Relaxed structures from a DFT study of interstitial B in GeSi3 (P-4m2)

They can include metastable forms and reference structures, such as a clean host or a free molecule. Learned potentials proposed many of the starting structures, and made any amorphous part.

A periodic cell (BGe12Si36, net moment 1 μB), relaxed in HSE06:
49
Lattice="-3.8855 -7.7711 -5.4926 3.8855 -7.7711 5.4926 -7.7711 3.8855 5.4926" pbc="T T T"
Si -5.789 -5.83 -2.801
Si -1.925 -9.71 -2.718
Si -1.9 -11.616 -1.363
Si -5.821 -7.738 -1.418
Si -1.943 -7.741 -1.421
Si -5.857 -3.891 -1.424
Si -1.971 -3.919 -1.414
Ge -3.868 -11.628 0.021
Ge -0.003 -7.858 0.011
Ge -7.771 -7.734 -0.014
Ge -3.877 -7.729 -0.008
Ge -0.032 -4.147 0.05
Ge -3.91 -3.873 0.001
Ge -7.829 -3.841 -0.002
Ge 0.035 -11.653 0.066
Si 0.004 -13.715 1.239
Si -3.85 -9.666 1.388
Si -7.781 -5.795 1.39
Si -3.891 -5.803 1.411
Si -7.764 -1.913 1.41
Si -3.881 -1.919 1.389
Si 0.042 -9.724 1.478
Si -0.007 -6.007 1.477
Si -0.045 -2.258 1.595
Si -5.804 -9.582 2.707
Si -9.751 -1.953 2.686
Si -5.82 -1.895 2.749
Si -1.933 -9.69 2.77
Si -5.835 -5.768 2.755
Si -1.96 -5.833 2.788
Si -2.004 -1.961 2.813
Si 2.006 -9.63 2.881
Si -1.911 -7.759 4.134
Si -5.821 -7.692 4.11
Si -1.948 -3.895 4.136
Si -5.828 -3.837 4.101
Si -5.851 0.033 4.108
Si -5.958 -11.409 4.155
Si 2.061 -7.533 4.206
Ge -7.797 2.392 4.81
B -7.76 -11.074 5.167
Ge -3.87 -7.73 5.524
Ge -3.893 -3.878 5.52
Ge 0.048 -7.693 5.551
Si -3.886 -5.791 6.94
Si -3.862 -1.899 6.867
Si -0.026 -5.763 6.963
Si -5.796 -1.853 8.216
Si -1.994 -5.707 8.344

A periodic cell (BGe12Si36, charge -1), relaxed in HSE06:
49
Lattice="-3.8855 -7.7711 -5.4926 3.8855 -7.7711 5.4926 -7.7711 3.8855 5.4926" pbc="T T T"
Si -5.786 -5.832 -2.821
Si -1.931 -9.732 -2.713
Si -1.878 -11.629 -1.36
Si -5.829 -7.737 -1.429
Si -1.928 -7.745 -1.445
Si -5.863 -3.894 -1.434
Si -1.966 -3.919 -1.41
Ge -3.861 -11.627 0.012
Ge 0.001 -7.891 0.005
Ge -7.78 -7.736 -0.019
Ge -3.865 -7.709 -0.043
Ge -0.037 -4.175 0.039
Ge -3.913 -3.862 -0.003
Ge -7.862 -3.831 -0.041
Ge 0.047 -11.663 0.089
Si 0.012 -13.739 1.22
Si -3.823 -9.64 1.351
Si -0.01 -6.029 1.444
Si -7.799 -5.784 1.372
Si -3.896 -5.799 1.403
Si -7.767 -1.919 1.398
Si -3.88 -1.9 1.382
Si 0.078 -9.729 1.493
Si -0.073 -2.414 1.691
Si -5.757 -9.565 2.669
Si -5.847 -5.769 2.745
Si -9.754 -1.952 2.679
Si -5.822 -1.887 2.747
Si -1.919 -9.689 2.759
Si -1.955 -5.836 2.776
Si -2.029 -1.985 2.84
Si 2.029 -9.618 2.939
Si -5.995 -11.364 4.1
Si -1.903 -7.758 4.132
Si -5.822 -7.694 4.102
Si -5.823 -3.839 4.096
Si -5.866 0.048 4.105
Si 2.097 -7.497 4.178
Si -1.967 -3.913 4.155
Ge -7.816 2.461 5.035
B -7.741 -11.05 5.129
Ge -3.869 -7.723 5.524
Ge 0.077 -7.673 5.532
Ge -3.902 -3.89 5.545
Si -3.853 -1.891 6.872
Si -3.9 -5.799 6.968
Si -0.05 -5.756 6.972
Si -5.811 -1.851 8.195
Si -2.02 -5.685 8.369

A periodic cell (BGe12Si36, charge -2, net moment 1 μB), relaxed in HSE06:
49
Lattice="-3.8855 -7.7711 -5.4926 3.8855 -7.7711 5.4926 -7.7711 3.8855 5.4926" pbc="T T T"
Si -5.791 -5.839 -2.834
Si -1.922 -9.735 -2.689
Si -1.877 -11.628 -1.358
Si -5.836 -7.735 -1.427
Si -1.925 -7.735 -1.446
Si -5.87 -3.899 -1.443
Si -1.967 -3.904 -1.423
Ge -3.863 -11.633 0.015
Ge 0.001 -7.882 0.007
Ge -7.788 -7.735 -0.017
Ge -3.865 -7.71 -0.044
Ge -0.048 -4.156 0.026
Ge -3.912 -3.86 -0.014
Ge -7.872 -3.831 -0.044
Ge 0.051 -11.664 0.091
Si 0.015 -13.75 1.203
Si -3.828 -9.643 1.35
Si -0.018 -6.004 1.435
Si -7.809 -5.781 1.372
Si -3.899 -5.796 1.401
Si -7.755 -1.924 1.399
Si -3.854 -1.904 1.368
Si 0.097 -9.73 1.482
Si -0.046 -2.427 1.725
Si -1.909 -9.691 2.747
Si -5.756 -9.576 2.681
Si -5.853 -5.77 2.744
Si -9.755 -1.951 2.668
Si -5.797 -1.881 2.74
Si -1.959 -5.835 2.78
Si -2.014 -1.989 2.848
Si 2.037 -9.599 2.948
Si -6.018 -11.387 4.111
Si -1.883 -7.764 4.129
Si -5.818 -7.695 4.099
Si -5.822 -3.834 4.089
Si -5.879 0.059 4.107
Si 2.128 -7.503 4.154
Si -1.978 -3.913 4.168
B -7.754 -11.041 5.11
Ge -7.844 2.443 5.115
Ge -3.856 -7.731 5.517
Ge 0.112 -7.68 5.515
Ge -3.913 -3.886 5.557
Si -3.863 -1.884 6.885
Si -3.909 -5.808 6.96
Si -0.068 -5.769 6.966
Si -5.834 -1.835 8.192
Si -2.04 -5.682 8.379

A periodic cell (BGe12Si36, charge +3), relaxed in HSE06:
49
Lattice="-3.8855 -7.7711 -5.4926 3.8855 -7.7711 5.4926 -7.7711 3.8855 5.4926" pbc="T T T"
Si -5.929 -5.862 -2.717
Si -1.958 -11.688 -1.422
Si -5.81 -7.813 -1.394
Si -1.946 -7.792 -1.391
Si -5.806 -3.896 -1.409
Si -1.945 -3.869 -1.397
Ge -7.75 -7.761 -0.009
Ge -3.879 -7.744 -0.015
Ge -3.872 -3.895 -0.01
Ge -0.257 -0.254 0.045
Ge -7.68 -3.892 0.064
Si -3.849 -9.708 1.347
Si -0.004 -9.767 1.416
Si -7.752 -5.85 1.417
Si -0.009 -5.915 1.411
Si -3.866 -5.819 1.393
Si -7.729 -1.924 1.407
Si -3.893 -1.945 1.406
Si -0.026 -13.499 1.543
Si -0.014 -2.116 1.492
Si -5.787 -9.574 2.634
Si -1.951 -9.739 2.731
Si 1.93 -9.732 2.733
Si -1.942 -5.846 2.743
Si -5.8 -5.74 2.717
Si -9.685 -5.835 2.754
Si -9.643 -1.969 2.76
Si -1.984 -1.983 2.77
Si -5.815 -1.873 2.758
Si -5.747 -7.685 4.027
Si 1.803 -7.747 4.033
Si -1.964 -7.78 4.08
Si -1.954 -3.914 4.099
Si -5.819 -3.83 4.09
Si -5.819 0.058 4.13
Si -5.735 -11.37 4.184
Ge -7.713 -7.788 5.354
B -6.739 -10.293 5.528
Ge -3.875 -7.765 5.495
Ge -0.077 -7.766 5.524
Ge -7.757 -3.949 5.465
Ge -3.889 -3.891 5.484
Ge -0.003 -3.886 5.468
Ge -7.769 -0.106 5.483
Si -3.899 -5.794 6.913
Si -0.077 -5.776 6.921
Si -3.871 -1.948 6.863
Si -5.812 -1.935 8.188
Si -2.011 -5.752 8.315

A periodic cell (BGe12Si36, charge -3), relaxed in HSE06:
49
Lattice="-3.8855 -7.7711 -5.4926 3.8855 -7.7711 5.4926 -7.7711 3.8855 5.4926" pbc="T T T"
Ge -3.886 -7.775 -5.42
Si -5.844 -5.861 -2.785
Si -1.957 -9.618 -2.699
B -2.554 -5.871 -2.421
Si -2.163 -7.59 -1.468
Si -2.125 -4.091 -1.523
Si -1.921 -11.619 -1.38
Si -5.878 -7.756 -1.362
Si -5.796 -3.937 -1.437
Ge -0.121 -7.69 -0.115
Ge -7.745 -3.943 -0.098
Ge -0.129 -3.873 -0.106
Ge -3.896 -11.651 0.018
Ge 0.003 -11.692 0.097
Ge -3.966 -7.813 0.096
Ge -3.897 -3.858 0.061
Si -7.357 -1.929 1.071
Si 0 -5.781 1.331
Si -0.046 -9.668 1.371
Si -7.812 -5.809 1.411
Si -3.919 -5.823 1.431
Si 0.023 -1.975 1.432
Si -3.729 -1.908 1.422
Si 0.056 -13.638 1.548
Si -3.946 -9.746 1.477
Si 1.879 -9.817 2.747
Si -5.862 -5.82 2.749
Si -1.911 -5.793 2.699
Si 1.916 -5.819 2.737
Si -5.655 -1.926 2.65
Si -5.897 -9.749 2.776
Si -1.953 -9.742 2.753
Si -1.847 -1.917 2.805
Si -8.334 -1.888 3.095
Si -1.907 -7.739 4.003
Si -5.897 -3.836 4.023
Si -5.935 -0.031 4.022
Si -5.888 -11.702 4.091
Si -5.89 -7.774 4.078
Si 1.97 -7.814 4.073
Si -1.961 -3.887 4.095
Ge -3.856 -7.72 5.365
Ge 0.016 -7.773 5.47
Ge -3.951 -3.909 5.484
Ge -3.988 0.026 5.483
Si -3.944 -5.87 6.89
Si -0.031 -5.844 6.88
Si -3.928 -1.94 6.866
Si -1.987 -5.847 8.218

A periodic cell (BGe12Si36, charge +1), relaxed in DD-RSH-CAM:
49
Lattice="-3.8855 -7.7711 -5.4926 3.8855 -7.7711 5.4926 -7.7711 3.8855 5.4926" pbc="T T T"
Si -1.959 -9.712 -2.717
Si -5.812 -5.845 -2.712
B -1.957 -5.805 -2.712
Si -1.953 -4.062 -1.548
Si -5.754 -3.864 -1.451
Si -1.948 -11.707 -1.362
Si -5.83 -7.794 -1.4
Si -1.955 -7.626 -1.407
Ge -3.897 -7.757 0.014
Ge -7.696 -3.85 -0.017
Ge -3.838 -3.913 -0.031
Ge -0.045 -3.917 -0.047
Si -3.858 -9.717 1.394
Si 0.018 -9.69 1.371
Si -7.768 -5.831 1.403
Si -3.896 -5.82 1.41
Si -0.013 -5.816 1.406
Si -3.895 -1.966 1.377
Si -0.032 -1.98 1.379
Si 0.101 -13.513 1.544
Si -7.874 -1.847 1.539
Si -9.694 -3.572 1.571
Si -5.81 -9.706 2.729
Si -1.914 -9.694 2.722
Si 1.939 -5.838 2.742
Si -1.959 -1.959 2.743
Si -5.832 -5.824 2.755
Si -1.956 -5.842 2.758
Si -5.837 -1.96 2.762
Si 1.895 -7.796 4.05
Si -5.802 -11.653 4.06
Si -5.823 -7.775 4.073
Si -1.944 -7.788 4.1
Si -5.812 -3.893 4.089
Si -1.943 -3.897 4.082
Si -5.833 -0.013 4.093
Ge -7.743 -7.771 5.503
Ge -3.907 -7.756 5.508
Ge -0.004 -7.775 5.506
Ge 3.848 -7.745 5.482
Ge -7.755 -3.851 5.477
Ge -3.874 -3.874 5.502
Ge -0.015 -3.895 5.512
Ge -3.89 -0.005 5.499
Si -3.873 -5.813 6.898
Si 0.023 -5.835 6.906
Si -3.882 -1.941 6.904
Si -5.816 -5.893 8.233
Si -1.926 -5.847 8.244

A periodic cell (BGe12Si36, net moment 1 μB), relaxed in DD-RSH-CAM:
49
Lattice="-3.8855 -7.7711 -5.4926 3.8855 -7.7711 5.4926 -7.7711 3.8855 5.4926" pbc="T T T"
Si -5.789 -5.83 -2.804
Si -1.925 -9.707 -2.719
Si -1.898 -11.614 -1.369
Si -5.82 -7.736 -1.423
Si -1.944 -7.739 -1.427
Si -5.858 -3.893 -1.431
Si -1.971 -3.918 -1.421
Ge -3.867 -11.629 0.02
Ge -0.004 -7.861 0.012
Ge -7.772 -7.734 -0.015
Ge -3.877 -7.728 -0.008
Ge -0.033 -4.149 0.05
Ge -3.91 -3.873 -0.001
Ge -7.829 -3.843 -0.002
Ge 0.036 -11.657 0.069
Si 0.003 -13.722 1.242
Si -3.849 -9.667 1.393
Si -7.781 -5.796 1.394
Si -3.892 -5.802 1.416
Si -7.764 -1.913 1.414
Si -3.881 -1.92 1.392
Si 0.043 -9.727 1.485
Si -0.007 -6.01 1.484
Si -0.048 -2.255 1.6
Si -5.803 -9.581 2.708
Si -9.751 -1.953 2.684
Si -5.82 -1.893 2.749
Si -1.932 -9.69 2.77
Si -5.836 -5.767 2.756
Si -1.961 -5.832 2.789
Si -2.006 -1.959 2.814
Si 2.007 -9.627 2.883
Si -1.908 -7.759 4.128
Si -5.821 -7.691 4.105
Si -1.947 -3.894 4.131
Si -5.829 -3.835 4.095
Si -5.853 0.035 4.102
Si -5.96 -11.408 4.154
Si 2.063 -7.532 4.204
Ge -7.797 2.388 4.807
B -7.76 -11.075 5.167
Ge -3.868 -7.73 5.523
Ge -3.893 -3.88 5.519
Ge 0.049 -7.693 5.552
Si -3.886 -5.792 6.945
Si -3.86 -1.9 6.87
Si -0.028 -5.763 6.97
Si -5.793 -1.851 8.216
Si -1.996 -5.704 8.345

A periodic cell (BGe12Si36, charge -1), relaxed in DD-RSH-CAM:
49
Lattice="-3.8855 -7.7711 -5.4926 3.8855 -7.7711 5.4926 -7.7711 3.8855 5.4926" pbc="T T T"
Si -5.787 -5.833 -2.824
Si -1.93 -9.73 -2.713
Si -1.927 -7.742 -1.451
Si -1.875 -11.628 -1.365
Si -5.829 -7.735 -1.434
Si -5.864 -3.896 -1.442
Si -1.968 -3.918 -1.419
Ge -3.859 -11.628 0.012
Ge 0 -7.893 0.006
Ge -7.78 -7.736 -0.02
Ge -3.864 -7.707 -0.043
Ge -0.038 -4.175 0.036
Ge -3.914 -3.862 -0.004
Ge -7.861 -3.832 -0.041
Ge 0.049 -11.666 0.091
Si 0.011 -13.744 1.223
Si -3.822 -9.64 1.355
Si -7.798 -5.784 1.377
Si -3.896 -5.797 1.408
Si -7.766 -1.919 1.401
Si -3.88 -1.9 1.385
Si 0.08 -9.73 1.501
Si -0.009 -6.03 1.451
Si -0.075 -2.413 1.698
Si -5.756 -9.567 2.67
Si -5.848 -5.769 2.746
Si -9.754 -1.951 2.677
Si -5.821 -1.886 2.747
Si -1.919 -9.689 2.759
Si -1.956 -5.835 2.776
Si -2.033 -1.983 2.843
Si 2.029 -9.615 2.942
Si -5.996 -11.365 4.1
Si -1.901 -7.758 4.126
Si -5.822 -7.694 4.097
Si -5.823 -3.838 4.091
Si -5.867 0.05 4.098
Si 2.098 -7.497 4.178
Si -1.966 -3.913 4.15
Ge -7.817 2.455 5.031
B -7.741 -11.05 5.13
Ge -3.867 -7.723 5.522
Ge 0.077 -7.673 5.534
Ge -3.902 -3.892 5.544
Si -3.851 -1.891 6.875
Si -3.901 -5.8 6.972
Si -0.053 -5.754 6.979
Si -5.807 -1.851 8.196
Si -2.022 -5.683 8.371

A periodic cell (BGe12Si36, charge -2, net moment 1 μB), relaxed in DD-RSH-CAM:
49
Lattice="-3.8855 -7.7711 -5.4926 3.8855 -7.7711 5.4926 -7.7711 3.8855 5.4926" pbc="T T T"
Si -5.791 -5.84 -2.837
Si -1.923 -9.733 -2.689
Si -1.924 -7.732 -1.452
Si -5.871 -3.901 -1.451
Si -1.876 -11.627 -1.363
Si -5.836 -7.732 -1.432
Si -1.969 -3.904 -1.431
Ge -3.862 -11.634 0.015
Ge 0.001 -7.885 0.008
Ge -7.789 -7.734 -0.018
Ge -3.864 -7.709 -0.044
Ge -0.048 -4.156 0.025
Ge -3.914 -3.86 -0.016
Ge -7.871 -3.832 -0.044
Ge 0.053 -11.666 0.092
Si 0.015 -13.755 1.207
Si -3.827 -9.643 1.354
Si -0.017 -6.006 1.442
Si -7.809 -5.781 1.377
Si -3.9 -5.794 1.406
Si -7.752 -1.924 1.401
Si -3.855 -1.904 1.371
Si 0.098 -9.731 1.489
Si -0.05 -2.428 1.733
Si -1.909 -9.692 2.748
Si -5.755 -9.578 2.682
Si -5.854 -5.769 2.746
Si -9.754 -1.951 2.665
Si -5.795 -1.879 2.74
Si -1.96 -5.834 2.781
Si -2.019 -1.986 2.851
Si 2.037 -9.598 2.95
Si -6.019 -11.388 4.11
Si -1.881 -7.765 4.123
Si -5.817 -7.695 4.094
Si -5.822 -3.832 4.084
Si -5.88 0.061 4.1
Si 2.127 -7.503 4.154
Si -1.978 -3.913 4.164
B -7.754 -11.041 5.111
Ge -7.845 2.439 5.11
Ge -3.853 -7.731 5.515
Ge 0.112 -7.679 5.518
Ge -3.913 -3.887 5.557
Si -3.86 -1.884 6.889
Si -3.91 -5.809 6.964
Si -0.071 -5.768 6.973
Si -5.83 -1.835 8.192
Si -2.041 -5.68 8.38

A periodic cell (BGe12Si36, charge +3), relaxed in DD-RSH-CAM:
49
Lattice="-3.8855 -7.7711 -5.4926 3.8855 -7.7711 5.4926 -7.7711 3.8855 5.4926" pbc="T T T"
Si -5.923 -5.875 -2.729
Si -1.953 -11.68 -1.421
Si -5.809 -7.816 -1.398
Si -1.945 -7.784 -1.395
Si -5.805 -3.906 -1.426
Si -1.945 -3.87 -1.4
Ge -7.749 -7.769 -0.01
Ge -3.878 -7.747 -0.014
Ge -7.681 -3.895 0.048
Ge -3.876 -3.896 -0.016
Ge -0.234 -0.248 0.031
Si -0.005 -9.757 1.423
Si -3.854 -9.711 1.358
Si -0.006 -5.908 1.419
Si -7.752 -5.849 1.42
Si -3.87 -5.819 1.405
Si -7.739 -1.928 1.409
Si -3.899 -1.948 1.414
Si -0.023 -13.504 1.533
Si -0.01 -2.103 1.494
Si -5.792 -9.583 2.637
Si -1.952 -9.734 2.73
Si 1.931 -9.727 2.733
Si -1.941 -5.843 2.74
Si -5.805 -5.746 2.72
Si -9.683 -5.83 2.751
Si -9.653 -1.962 2.758
Si -1.982 -1.981 2.761
Si -5.824 -1.875 2.754
Si -5.757 -7.691 4.033
Si 1.812 -7.75 4.038
Si -1.962 -7.777 4.078
Si -1.955 -3.91 4.095
Si -5.824 -3.83 4.085
Si -5.821 0.049 4.131
Si -5.742 -11.387 4.174
Ge -7.719 -7.782 5.377
B -6.7 -10.271 5.52
Ge -3.876 -7.76 5.492
Ge -0.071 -7.763 5.523
Ge -7.76 -3.942 5.468
Ge -3.892 -3.897 5.478
Ge -0.002 -3.891 5.465
Ge -7.773 -0.097 5.487
Si -3.899 -5.799 6.921
Si -0.084 -5.779 6.936
Si -3.875 -1.954 6.872
Si -5.811 -1.934 8.194
Si -2.015 -5.757 8.325

A periodic cell (BGe12Si36, charge -3), relaxed in DD-RSH-CAM:
49
Lattice="-3.8855 -7.7711 -5.4926 3.8855 -7.7711 5.4926 -7.7711 3.8855 5.4926" pbc="T T T"
Ge -3.887 -7.778 -5.42
Si -5.842 -5.859 -2.788
Si -1.959 -9.619 -2.698
B -2.552 -5.871 -2.42
Si -2.162 -7.593 -1.47
Si -2.126 -4.087 -1.525
Si -1.92 -11.619 -1.386
Si -5.88 -7.755 -1.369
Si -5.796 -3.935 -1.443
Ge -0.118 -7.687 -0.116
Ge -7.747 -3.946 -0.098
Ge -0.128 -3.872 -0.108
Ge -3.893 -11.65 0.018
Ge 0.002 -11.691 0.099
Ge -3.969 -7.812 0.096
Ge -3.898 -3.86 0.063
Si -7.356 -1.928 1.07
Si 0.003 -5.78 1.335
Si -0.049 -9.665 1.372
Si -7.814 -5.813 1.417
Si -3.917 -5.825 1.438
Si 0.021 -1.979 1.435
Si -3.726 -1.907 1.426
Si 0.058 -13.638 1.55
Si -3.947 -9.745 1.481
Si -5.654 -1.927 2.65
Si 1.877 -9.816 2.746
Si -5.862 -5.822 2.749
Si -1.908 -5.793 2.7
Si 1.917 -5.819 2.738
Si -5.898 -9.75 2.776
Si -1.954 -9.741 2.753
Si -1.845 -1.918 2.807
Si -8.33 -1.886 3.102
Si -1.909 -7.739 4
Si -5.893 -3.839 4.019
Si -5.935 -0.029 4.016
Si -5.891 -11.703 4.086
Si -5.895 -7.776 4.071
Si 1.97 -7.815 4.067
Si -1.959 -3.887 4.092
Ge -3.862 -7.717 5.365
Ge 0.016 -7.772 5.47
Ge -3.95 -3.908 5.485
Ge -3.989 0.025 5.483
Si -3.946 -5.868 6.897
Si -0.03 -5.843 6.884
Si -3.928 -1.94 6.87
Si -1.987 -5.846 8.217

A periodic cell (BGe12Si36, atomic moments summing to 0.5 μB), relaxed in r2SCAN:
49
Lattice="-3.8855 -7.7711 -5.4926 3.8855 -7.7711 5.4926 -7.7711 3.8855 5.4926" pbc="T T T"
Si -5.803 -5.914 -2.77
Si -1.967 -9.776 -2.726
Si -1.947 -11.704 -1.388
Si -5.818 -7.802 -1.356
Si -1.961 -7.841 -1.394
Si -5.701 -4.118 -1.316
Si -2.066 -4.121 -1.348
Ge -3.902 -2.402 -0.686
B -3.875 -4.475 -0.336
Ge -3.888 -11.585 0.02
Ge -0.007 -7.805 0.004
Ge -7.702 -3.959 0.02
Ge -0.088 -3.926 0.041
Ge -3.87 -7.771 0.064
Si -3.88 -5.711 1.241
Si 0.01 -13.633 1.363
Si 0.011 -9.743 1.41
Si -7.782 -5.869 1.441
Si 0.003 -5.868 1.423
Si -7.742 -1.987 1.373
Si -0.031 -1.977 1.419
Si -3.842 -9.709 1.465
Si -3.91 -1.647 1.59
Si -5.785 -5.816 2.705
Si -1.983 -5.814 2.699
Si -9.704 -2.065 2.692
Si 1.891 -9.812 2.841
Si -5.808 -9.731 2.759
Si 1.953 -5.869 2.76
Si -1.937 -1.951 2.804
Si -5.876 -1.935 2.813
Si -1.863 -9.796 2.855
Si -5.788 -11.67 4.109
Si -5.798 -7.768 4.061
Si 1.952 -7.794 4.107
Si -1.948 -7.745 4.081
Si -5.824 -3.915 4.099
Si -1.961 -3.914 4.107
Si -5.897 0.003 4.136
Ge -7.749 -7.782 5.476
Ge -3.879 -7.782 5.508
Ge -0.004 -7.522 5.535
Ge -3.902 -3.916 5.534
Ge -3.909 -0.018 5.511
Ge -7.749 3.844 5.501
Si -3.915 -5.868 6.944
Si -3.868 -1.965 6.912
Si -0.015 -5.673 6.969
Si -1.968 -5.833 8.275
